Relaxed structures from a DFT study of Ge on Mo's site at the 1/2⟨111⟩ screw dislocation in Mo (Im-3m)

They can include metastable forms and reference structures, such as a clean host or a free molecule. Learned potentials proposed many of the starting structures, and made any amorphous part.

The defect in the dipole's cell (GeMo692), relaxed in PBEsol with the first 510 atoms held:
693
Lattice="26.8772 -24.396 1.3538 26.8772 24.396 -1.3538 0 0 8.1315" pbc="T T T"
Mo 27.551 21.079 -1.038
Mo 37.763 12.198 -0.619
Mo 14.741 12.197 -0.55
Mo 18.612 9.994 -0.378
Mo 18.611 14.401 -0.379
Mo 33.944 14.419 -0.445
Mo 18.619 5.584 -0.28
Mo 22.465 7.778 -0.258
Mo 30.125 7.75 -0.296
Mo 26.304 9.98 -0.275
Mo 22.466 12.197 -0.3
Mo 30.128 12.197 -0.337
Mo 26.304 14.414 -0.275
Mo 22.464 16.616 -0.258
Mo 30.125 16.645 -0.294
Mo 26.291 5.543 -0.197
Mo 26.291 18.851 -0.195
Mo 30.104 21.093 -0.162
Mo 18.591 1.157 -0.052
Mo 9.552 3.385 -0.087
Mo 22.445 3.35 -0.132
Mo 26.25 1.105 -0.048
Mo 26.25 23.29 -0.046
Mo 9.573 7.785 0.066
Mo 18.54 -3.298 0.217
Mo 14.756 -1.093 0.219
Mo 13.46 5.582 0.335
Mo 13.452 9.99 0.295
Mo 36.489 14.414 0.348
Mo 4.481 -1.073 0.375
Mo 50.574 -1.123 0.409
Mo 14.707 -5.544 0.492
Mo 8.275 1.167 0.533
Mo 17.328 7.789 0.514
Mo 17.321 12.197 0.467
Mo 32.672 12.197 0.495
Mo 32.671 16.646 0.538
Mo 37.745 -9.991 0.606
Mo 4.43 3.369 0.609
Mo 21.183 9.991 0.593
Mo 28.854 9.975 0.601
Mo 25.027 12.197 0.622
Mo 21.183 14.403 0.593
Mo 28.854 14.42 0.602
Mo 10.887 -7.77 0.749
Mo 13.476 1.164 0.683
Mo 17.332 3.379 0.684
Mo 28.844 5.531 0.683
Mo 21.181 5.573 0.682
Mo 25.023 7.767 0.661
Mo 25.022 16.627 0.661
Mo 21.18 18.821 0.681
Mo 28.843 18.864 0.685
Mo 10.882 -3.336 0.824
Mo 24.998 3.333 0.777
Mo 8.274 5.585 0.841
Mo 24.997 21.062 0.779
Mo 24.946 -1.106 0.948
Mo 21.143 1.14 0.86
Mo 7.066 -5.528 0.996
Mo 28.752 -3.35 1.032
Mo 17.288 -1.068 1.019
Mo 24.905 -18.852 1.096
Mo 24.905 -5.544 1.097
Mo 21.092 -3.304 1.065
Mo 12.16 3.405 1.129
Mo 12.16 7.783 1.13
Mo 32.578 -18.811 1.182
Mo 21.071 -16.646 1.194
Mo 28.732 -16.617 1.158
Mo 24.893 -14.415 1.175
Mo 21.069 -12.198 1.237
Mo 28.731 -12.198 1.2
Mo 24.893 -9.98 1.175
Mo 21.071 -7.75 1.196
Mo 28.732 -7.779 1.159
Mo 49.321 -3.351 1.222
Mo 7.031 -1.067 1.238
Mo 32.585 -14.402 1.279
Mo 17.252 -9.977 1.346
Mo 32.585 -9.994 1.279
Mo 17.254 -5.528 1.26
Mo 16.033 9.992 1.327
Mo 35.216 12.198 1.302
Mo 16.033 14.403 1.326
Mo 35.217 16.638 1.335
Mo 36.455 -12.198 1.45
Mo 13.438 -3.337 1.432
Mo 3.176 1.141 1.397
Mo 16.046 5.584 1.418
Mo 31.4 9.973 1.448
Mo 31.4 14.422 1.449
Mo 13.434 -12.198 1.52
Mo 13.433 -7.771 1.506
Mo 19.9 7.787 1.502
Mo 23.747 9.985 1.53
Mo 19.897 12.197 1.456
Mo 27.58 12.197 1.513
Mo 23.747 14.409 1.53
Mo 19.899 16.607 1.502
Mo 31.394 18.871 1.538
Mo 40.328 -9.991 1.648
Mo 10.846 1.166 1.581
Mo 6.988 3.379 1.576
Mo 19.891 3.368 1.649
Mo 23.737 5.558 1.61
Mo 27.576 7.757 1.552
Mo 27.576 16.637 1.553
Mo 23.736 18.836 1.611
Mo 16.045 1.166 1.726
Mo 27.551 3.316 1.671
Mo 27.551 21.079 1.672
Mo 27.5 -23.273 1.845
Mo 9.613 -5.544 1.763
Mo 27.5 -1.123 1.845
Mo 23.697 1.122 1.766
Mo 23.645 -21.079 1.938
Mo 23.645 -3.317 1.94
Mo 19.838 -1.074 1.882
Mo 10.861 5.582 1.923
Mo 27.46 -18.837 2
Mo 27.46 -5.559 2.001
Mo 5.78 -3.297 2.04
Mo 9.564 -1.092 2.039
Mo 23.621 -16.638 2.058
Mo 31.297 -16.608 2.109
Mo 27.449 -14.409 2.081
Mo 23.616 -12.198 2.098
Mo 27.449 -9.986 2.081
Mo 23.62 -7.758 2.059
Mo 31.297 -7.788 2.109
Mo 19.802 -5.525 2.075
Mo 15.989 -3.308 2.129
Mo 37.763 12.198 2.091
Mo 19.796 -14.423 2.162
Mo 31.3 -12.198 2.155
Mo 19.796 -9.974 2.163
Mo 1.927 -1.089 2.201
Mo 14.747 7.785 2.193
Mo 14.741 12.197 2.161
Mo 35.164 -14.403 2.285
Mo 15.981 -12.198 2.309
Mo 35.163 -9.993 2.284
Mo 15.98 -7.759 2.277
Mo 51.823 1.105 2.303
Mo 5.729 1.157 2.31
Mo 14.768 3.384 2.347
Mo 18.612 9.994 2.332
Mo 18.611 14.401 2.332
Mo 33.944 14.419 2.266
Mo 18.619 5.584 2.431
Mo 30.125 7.75 2.415
Mo 26.304 9.98 2.436
Mo 22.466 12.197 2.411
Mo 30.128 12.197 2.373
Mo 26.304 14.414 2.436
Mo 30.125 16.645 2.417
Mo 39.037 -12.198 2.483
Mo 12.16 -9.986 2.483
Mo 12.16 -5.555 2.483
Mo 12.159 -1.109 2.486
Mo 26.291 5.543 2.514
Mo 22.465 7.778 2.452
Mo 22.464 16.616 2.452
Mo 26.291 18.851 2.515
Mo 30.104 21.093 2.549
Mo 9.552 3.385 2.624
Mo 22.445 3.35 2.579
Mo 26.25 1.105 2.663
Mo 18.591 1.157 2.659
Mo 26.25 23.29 2.665
Mo 26.199 -21.062 2.832
Mo 8.331 -3.307 2.838
Mo 26.198 -3.333 2.834
Mo 22.392 -1.089 2.766
Mo 9.573 7.785 2.777
Mo 22.353 -18.865 2.926
Mo 30.016 -18.822 2.929
Mo 26.174 -16.628 2.949
Mo 26.174 -7.768 2.95
Mo 30.016 -5.574 2.929
Mo 22.352 -5.531 2.928
Mo 18.54 -3.298 2.928
Mo 14.756 -1.093 2.93
Mo 22.342 -14.42 3.009
Mo 30.013 -14.404 3.018
Mo 26.17 -12.198 2.989
Mo 22.342 -9.975 3.01
Mo 30.013 -9.992 3.018
Mo 13.46 5.582 3.046
Mo 13.452 9.99 3.005
Mo 33.869 -16.606 3.099
Mo 18.525 -12.198 3.116
Mo 33.875 -12.198 3.144
Mo 18.525 -7.75 3.074
Mo 4.481 -1.073 3.086
Mo 50.574 -1.123 3.12
Mo 36.489 14.414 3.059
Mo 14.707 -5.544 3.203
Mo 8.275 1.167 3.243
Mo 17.328 7.789 3.224
Mo 17.321 12.197 3.178
Mo 32.672 12.197 3.205
Mo 32.671 16.646 3.249
Mo 37.745 -14.406 3.317
Mo 14.708 -9.982 3.263
Mo 37.745 -9.991 3.316
Mo 4.43 3.369 3.32
Mo 21.183 9.991 3.303
Mo 28.854 9.975 3.312
Mo 25.027 12.197 3.332
Mo 21.183 14.403 3.303
Mo 28.854 14.42 3.313
Mo 13.476 1.164 3.394
Mo 17.332 3.379 3.394
Mo 28.844 5.531 3.393
Mo 21.181 5.573 3.393
Mo 25.023 7.767 3.371
Mo 25.022 16.627 3.372
Mo 21.18 18.821 3.392
Mo 28.844 18.864 3.396
Mo 10.887 -7.77 3.459
Mo 10.882 -3.336 3.535
Mo 24.998 3.333 3.488
Mo 24.997 21.062 3.489
Mo 21.143 1.14 3.571
Mo 8.274 5.585 3.552
Mo 28.753 -21.045 3.743
Mo 7.066 -5.528 3.707
Mo 28.752 -3.35 3.743
Mo 17.288 -1.068 3.73
Mo 24.946 -1.106 3.658
Mo 24.905 -18.852 3.806
Mo 24.905 -5.544 3.808
Mo 21.092 -3.304 3.775
Mo 12.16 3.405 3.839
Mo 12.16 7.783 3.84
Mo 32.578 -18.811 3.893
Mo 21.071 -16.646 3.905
Mo 28.732 -16.617 3.869
Mo 24.893 -14.415 3.885
Mo 21.069 -12.198 3.948
Mo 28.731 -12.198 3.911
Mo 24.893 -9.98 3.886
Mo 21.071 -7.75 3.906
Mo 28.732 -7.779 3.869
Mo 49.321 -3.351 3.932
Mo 7.031 -1.067 3.949
Mo 32.585 -14.402 3.989
Mo 32.585 -9.994 3.989
Mo 17.254 -5.528 3.97
Mo 16.033 9.992 4.037
Mo 35.216 12.198 4.013
Mo 16.033 14.403 4.036
Mo 35.217 16.638 4.045
Mo 17.253 -9.977 4.056
Mo 13.438 -3.337 4.143
Mo 3.176 1.141 4.108
Mo 16.046 5.584 4.129
Mo 13.434 -12.198 4.23
Mo 36.455 -12.198 4.161
Mo 13.433 -7.771 4.217
Mo 19.9 7.787 4.213
Mo 23.747 9.985 4.24
Mo 31.4 9.973 4.158
Mo 19.897 12.197 4.166
Mo 27.58 12.197 4.223
Mo 23.747 14.409 4.24
Mo 31.4 14.422 4.159
Mo 19.899 16.607 4.212
Mo 31.394 18.871 4.248
Mo 10.846 1.166 4.292
Mo 6.988 3.379 4.286
Mo 23.737 5.558 4.321
Mo 27.576 7.757 4.262
Mo 27.576 16.637 4.264
Mo 23.736 18.836 4.321
Mo 40.328 -9.991 4.359
Mo 16.045 1.166 4.437
Mo 27.551 3.316 4.381
Mo 19.891 3.368 4.359
Mo 27.551 21.079 4.383
Mo 9.613 -5.544 4.473
Mo 23.697 1.122 4.476
Mo 27.5 -23.273 4.556
Mo 23.645 -21.079 4.649
Mo 19.838 -1.074 4.593
Mo 27.5 -1.123 4.556
Mo 10.861 5.582 4.634
Mo 27.46 -18.837 4.71
Mo 27.46 -5.559 4.711
Mo 23.645 -3.317 4.651
Mo 9.564 -1.092 4.749
Mo 23.621 -16.638 4.768
Mo 31.297 -16.608 4.82
Mo 27.449 -14.409 4.792
Mo 23.616 -12.198 4.809
Mo 27.449 -9.986 4.792
Mo 23.62 -7.758 4.77
Mo 31.297 -7.788 4.819
Mo 19.802 -5.525 4.785
Mo 5.78 -3.298 4.751
Mo 15.989 -3.308 4.839
Mo 37.763 12.198 4.802
Mo 19.796 -14.423 4.873
Mo 31.3 -12.198 4.865
Mo 19.796 -9.974 4.874
Mo 1.927 -1.089 4.911
Mo 14.747 7.785 4.903
Mo 14.741 12.197 4.871
Mo 35.164 -14.403 4.996
Mo 15.981 -12.198 5.019
Mo 35.163 -9.993 4.995
Mo 15.98 -7.759 4.987
Mo 51.823 1.105 5.013
Mo 5.729 1.157 5.021
Mo 18.612 9.994 5.043
Mo 18.611 14.401 5.042
Mo 33.944 14.419 4.976
Mo 14.768 3.384 5.058
Mo 18.619 5.584 5.141
Mo 30.125 7.75 5.125
Mo 26.304 9.98 5.146
Mo 22.466 12.197 5.121
Mo 30.128 12.197 5.084
Mo 26.304 14.414 5.146
Mo 30.125 16.645 5.127
Mo 39.037 -12.198 5.193
Mo 12.16 -9.986 5.193
Mo 12.16 -5.555 5.193
Mo 12.159 -1.109 5.196
Mo 26.291 5.543 5.224
Mo 22.465 7.778 5.163
Mo 22.464 16.616 5.163
Mo 26.291 18.851 5.226
Mo 9.552 3.385 5.334
Mo 22.445 3.35 5.289
Mo 30.104 21.093 5.259
Mo 26.25 1.105 5.373
Mo 18.591 1.157 5.369
Mo 26.25 23.29 5.375
Mo 26.199 -21.062 5.543
Mo 8.331 -3.307 5.549
Mo 26.198 -3.333 5.544
Mo 22.392 -1.089 5.476
Mo 9.573 7.785 5.487
Mo 22.353 -18.865 5.636
Mo 30.016 -18.822 5.64
Mo 30.016 -5.574 5.639
Mo 22.352 -5.531 5.639
Mo 18.54 -3.298 5.638
Mo 14.756 -1.093 5.64
Mo 26.174 -16.628 5.66
Mo 22.342 -14.42 5.719
Mo 30.013 -14.404 5.729
Mo 26.17 -12.198 5.7
Mo 22.342 -9.975 5.72
Mo 30.013 -9.992 5.729
Mo 26.174 -7.768 5.661
Mo 13.452 9.99 5.716
Mo 33.869 -16.606 5.809
Mo 18.525 -12.198 5.827
Mo 18.525 -7.75 5.785
Mo 4.481 -1.073 5.796
Mo 50.574 -1.123 5.83
Mo 13.46 5.582 5.756
Mo 36.489 14.414 5.769
Mo 33.875 -12.198 5.854
Mo 14.707 -5.544 5.913
Mo 17.328 7.789 5.935
Mo 17.321 12.197 5.888
Mo 32.672 12.197 5.916
Mo 37.745 -14.406 6.027
Mo 14.708 -9.982 5.973
Mo 37.745 -9.991 6.027
Mo 8.275 1.167 5.954
Mo 4.43 3.369 6.03
Mo 21.183 9.991 6.014
Mo 28.854 9.975 6.022
Mo 25.027 12.197 6.043
Mo 21.183 14.403 6.014
Mo 28.854 14.42 6.024
Mo 32.671 16.646 5.96
Mo 13.476 1.164 6.105
Mo 17.332 3.379 6.105
Mo 28.844 5.531 6.104
Mo 21.181 5.573 6.103
Mo 25.023 7.767 6.082
Mo 25.022 16.627 6.083
Mo 21.18 18.821 6.103
Mo 28.844 18.864 6.107
Mo 10.887 -7.77 6.17
Mo 10.882 -3.336 6.245
Mo 24.998 3.333 6.198
Mo 24.997 21.062 6.2
Mo 21.143 1.14 6.281
Mo 8.274 5.585 6.262
Mo 7.066 -5.528 6.417
Mo 17.288 -1.068 6.44
Mo 24.946 -1.106 6.369
Mo 28.753 -21.045 6.454
Mo 24.905 -18.852 6.517
Mo 24.905 -5.544 6.518
Mo 28.752 -3.35 6.453
Mo 21.092 -3.304 6.486
Mo 32.578 -18.811 6.603
Mo 21.071 -16.646 6.615
Mo 28.732 -16.617 6.579
Mo 24.893 -14.415 6.596
Mo 28.731 -12.198 6.621
Mo 24.893 -9.98 6.596
Mo 21.071 -7.75 6.617
Mo 28.732 -7.779 6.58
Mo 49.321 -3.351 6.643
Mo 12.16 3.405 6.55
Mo 12.16 7.783 6.551
Mo 32.585 -14.402 6.7
Mo 21.069 -12.198 6.658
Mo 32.585 -9.994 6.7
Mo 17.254 -5.528 6.681
Mo 7.031 -1.067 6.659
Mo 16.033 9.992 6.748
Mo 35.216 12.198 6.724
Mo 16.033 14.403 6.747
Mo 17.253 -9.977 6.767
Mo 3.176 1.141 6.819
Mo 16.046 5.584 6.839
Mo 35.217 16.638 6.756
Mo 13.434 -12.198 6.941
Mo 36.455 -12.198 6.871
Mo 13.433 -7.771 6.927
Mo 13.438 -3.337 6.854
Mo 19.9 7.787 6.924
Mo 31.4 9.973 6.869
Mo 19.897 12.197 6.877
Mo 27.58 12.197 6.934
Mo 31.4 14.422 6.87
Mo 19.899 16.607 6.923
Mo 10.846 1.166 7.003
Mo 6.988 3.379 6.997
Mo 23.737 5.558 7.032
Mo 27.576 7.757 6.973
Mo 23.747 9.985 6.951
Mo 23.747 14.409 6.951
Mo 27.576 16.637 6.974
Mo 23.736 18.836 7.032
Mo 31.394 18.871 6.959
Mo 40.328 -9.991 7.069
Mo 16.045 1.166 7.148
Mo 27.551 3.316 7.092
Mo 19.891 3.368 7.07
Mo 9.613 -5.544 7.184
Mo 23.697 1.122 7.187
Mo 27.5 -23.273 7.266
Mo 19.838 -1.074 7.304
Mo 27.5 -1.123 7.266
Mo 10.861 5.582 7.345
Mo 23.645 -21.079 7.359
Mo 27.46 -18.837 7.421
Mo 27.46 -5.559 7.421
Mo 23.645 -3.317 7.361
Mo 23.621 -16.638 7.479
Mo 31.297 -16.608 7.53
Mo 27.449 -14.409 7.502
Mo 23.616 -12.198 7.519
Mo 27.449 -9.986 7.502
Mo 23.62 -7.758 7.48
Mo 31.297 -7.788 7.529
Mo 19.802 -5.525 7.496
Mo 5.78 -3.297 7.462
Mo 15.989 -3.308 7.55
Mo 9.564 -1.092 7.46
Mo 19.796 -14.423 7.583
Mo 31.3 -12.198 7.575
Mo 19.796 -9.974 7.584
Mo 1.927 -1.089 7.622
Mo 14.747 7.785 7.614
Mo 35.164 -14.403 7.705
Mo 15.981 -12.198 7.729
Mo 35.163 -9.993 7.705
Mo 15.98 -7.759 7.698
Mo 51.823 1.105 7.724
Mo 5.729 1.157 7.732
Mo 14.768 3.384 7.769
Mo 39.037 -12.198 7.903
Mo 12.16 -9.986 7.904
Mo 12.16 -5.555 7.904
Mo 12.159 -1.109 7.907
Mo 22.392 -1.089 8.187
Mo 26.199 -21.062 8.253
Mo 22.353 -18.865 8.346
Mo 30.016 -5.574 8.349
Mo 22.352 -5.531 8.349
Mo 8.33 -3.307 8.26
Mo 26.198 -3.333 8.254
Mo 30.016 -18.822 8.35
Mo 26.174 -16.628 8.37
Mo 22.342 -14.42 8.429
Mo 30.013 -14.404 8.439
Mo 26.17 -12.198 8.41
Mo 22.342 -9.975 8.43
Mo 30.013 -9.992 8.439
Mo 26.174 -7.768 8.371
Mo 33.869 -16.606 8.519
Mo 18.525 -12.198 8.537
Mo 18.525 -7.75 8.495
Mo 33.875 -12.198 8.564
Mo 37.745 -14.406 8.737
Mo 14.708 -9.982 8.684
Mo 28.753 -21.045 9.164
Mo 33.945 9.974 -0.442
Mo 30.103 3.303 -0.159
Mo 44.131 5.525 -0.107
Mo 40.336 3.314 0.049
Mo 40.309 7.763 0.149
Mo 33.865 -3.377 0.226
Mo 37.746 -1.108 0.231
Mo 46.768 -3.37 0.286
Mo 42.928 -1.167 0.347
Mo 36.494 5.533 0.419
Mo 36.491 9.978 0.351
Mo 46.718 1.072 0.517
Mo 32.673 7.748 0.541
Mo 37.739 -5.575 0.568
Mo 36.444 1.098 0.74
Mo 32.651 3.295 0.695
Mo 42.885 3.306 0.743
Mo 46.679 5.524 0.713
Mo 41.621 -7.783 0.832
Mo 28.802 1.088 0.849
Mo 42.853 7.751 0.915
Mo 41.64 -3.369 0.986
Mo 32.605 -1.158 0.963
Mo 45.494 -5.585 1.069
Ge 39.033 1.154 1.133
Mo 39.036 5.552 1.128
Mo 39.037 9.982 1.129
Mo 32.58 -5.584 1.183
Mo 17.252 -14.42 1.343
Mo 36.434 -3.368 1.264
Mo 45.468 -1.159 1.289
Mo 35.221 7.752 1.342
Mo 36.452 -7.782 1.421
Mo 49.272 1.088 1.406
Mo 41.626 1.096 1.51
Mo 35.188 3.308 1.511
Mo 31.395 5.524 1.541
Mo 45.422 3.294 1.558
Mo 40.335 -5.576 1.684
Mo 31.355 1.073 1.737
Mo 41.579 5.533 1.837
Mo 44.202 -7.788 1.863
Mo 35.146 -1.166 1.905
Mo 41.584 9.978 1.907
Mo 31.306 -3.369 1.967
Mo 44.208 -3.377 2.026
Mo 40.327 -1.109 2.018
Mo 37.765 7.763 2.108
Mo 35.154 -5.58 2.199
Mo 48.023 -1.143 2.209
Mo 37.736 3.314 2.208
Mo 44.166 1.066 2.349
Mo 33.945 9.976 2.268
Mo 47.971 3.303 2.414
Mo 33.943 5.525 2.363
Mo 39.037 -7.779 2.482
Mo 39.042 -3.392 2.487
Mo 33.893 1.063 2.612
Mo 30.102 3.304 2.552
Mo 44.129 5.524 2.603
Mo 42.919 -5.582 2.763
Mo 30.052 -1.142 2.755
Mo 40.299 3.305 2.757
Mo 33.866 -3.379 2.932
Mo 37.703 -1.158 2.946
Mo 40.309 7.762 2.859
Mo 46.766 -3.37 2.997
Mo 18.523 -16.648 3.068
Mo 33.871 -7.789 3.099
Mo 42.912 -1.162 3.051
Mo 36.486 5.54 3.133
Mo 36.49 9.98 3.061
Mo 46.722 1.071 3.227
Mo 37.738 -5.572 3.274
Mo 32.674 7.749 3.252
Mo 32.65 3.296 3.409
Mo 46.679 5.523 3.423
Mo 41.622 -7.783 3.542
Mo 36.398 1.075 3.466
Mo 42.868 3.302 3.457
Mo 28.802 1.088 3.559
Mo 42.853 7.753 3.627
Mo 41.638 -3.372 3.68
Mo 32.601 -1.158 3.675
Mo 45.493 -5.584 3.779
Mo 39.031 5.543 3.839
Mo 39.037 9.982 3.84
Mo 32.58 -5.584 3.894
Mo 38.993 1.107 3.879
Mo 36.435 -3.372 3.979
Mo 45.47 -1.158 3.994
Mo 17.251 -14.422 4.052
Mo 36.451 -7.783 4.131
Mo 49.27 1.088 4.116
Mo 35.218 7.756 4.054
Mo 41.633 1.08 4.236
Mo 35.2 3.303 4.219
Mo 45.416 3.293 4.266
Mo 31.394 5.524 4.253
Mo 40.336 -5.578 4.396
Mo 31.354 1.072 4.45
Mo 41.576 5.526 4.538
Mo 44.203 -7.789 4.574
Mo 35.14 -1.178 4.625
Mo 41.583 9.98 4.616
Mo 31.309 -3.368 4.678
Mo 44.204 -3.379 4.735
Mo 40.353 -1.168 4.719
Mo 37.764 7.761 4.817
Mo 35.154 -5.582 4.909
Mo 48.024 -1.144 4.92
Mo 37.75 3.328 4.912
Mo 33.946 9.975 4.979
Mo 44.171 1.062 5.057
Mo 47.972 3.303 5.124
Mo 33.946 5.525 5.074
Mo 39.037 -7.781 5.192
Mo 39.037 -3.404 5.192
Mo 33.905 1.062 5.327
Mo 30.102 3.304 5.262
Mo 44.128 5.524 5.313
Mo 42.919 -5.583 5.474
Mo 30.051 -1.143 5.465
Mo 40.325 3.327 5.475
Mo 33.869 -3.379 5.648
Mo 40.31 7.76 5.572
Mo 46.765 -3.368 5.707
Mo 37.721 -1.168 5.66
Mo 18.525 -16.648 5.778
Mo 33.871 -7.789 5.81
Mo 42.935 -1.179 5.758
Mo 36.498 5.526 5.85
Mo 36.491 9.98 5.773
Mo 46.72 1.071 5.935
Mo 37.737 -5.578 5.988
Mo 32.672 7.749 5.963
Mo 36.443 1.081 6.148
Mo 32.658 3.293 6.119
Mo 46.68 5.524 6.133
Mo 42.874 3.303 6.167
Mo 41.623 -7.784 6.253
Mo 28.804 1.087 6.271
Mo 42.855 7.756 6.335
Mo 41.639 -3.373 6.403
Mo 32.605 -1.157 6.39
Mo 45.493 -5.585 6.49
Mo 39.081 1.106 6.515
Mo 39.043 5.544 6.55
Mo 39.038 9.982 6.549
Mo 32.58 -5.584 6.604
Mo 36.435 -3.372 6.702
Mo 45.473 -1.159 6.709
Mo 17.251 -14.422 6.763
Mo 36.452 -7.783 6.842
Mo 49.272 1.088 6.827
Mo 35.22 7.753 6.761
Mo 41.676 1.073 6.917
Mo 35.206 3.303 6.928
Mo 45.423 3.296 6.977
Mo 31.395 5.524 6.963
Mo 40.335 -5.573 7.109
Mo 31.352 1.072 7.158
Mo 44.203 -7.789 7.284
Mo 35.162 -1.162 7.332
Mo 41.587 5.539 7.255
Mo 41.584 9.979 7.327
Mo 31.307 -3.369 7.387
Mo 40.37 -1.162 7.432
Mo 44.208 -3.38 7.451
Mo 37.765 7.763 7.529
Mo 35.154 -5.581 7.62
Mo 48.022 -1.143 7.63
Mo 37.775 3.306 7.63
Mo 44.18 1.063 7.773
Mo 47.971 3.303 7.834
Mo 33.944 5.525 7.784
Mo 39.037 -7.779 7.902
Mo 39.032 -3.392 7.897
Mo 33.906 1.067 8.035
Mo 42.919 -5.581 8.184
Mo 30.052 -1.142 8.176
Mo 18.523 -16.648 8.489
Mo 33.871 -7.788 8.52
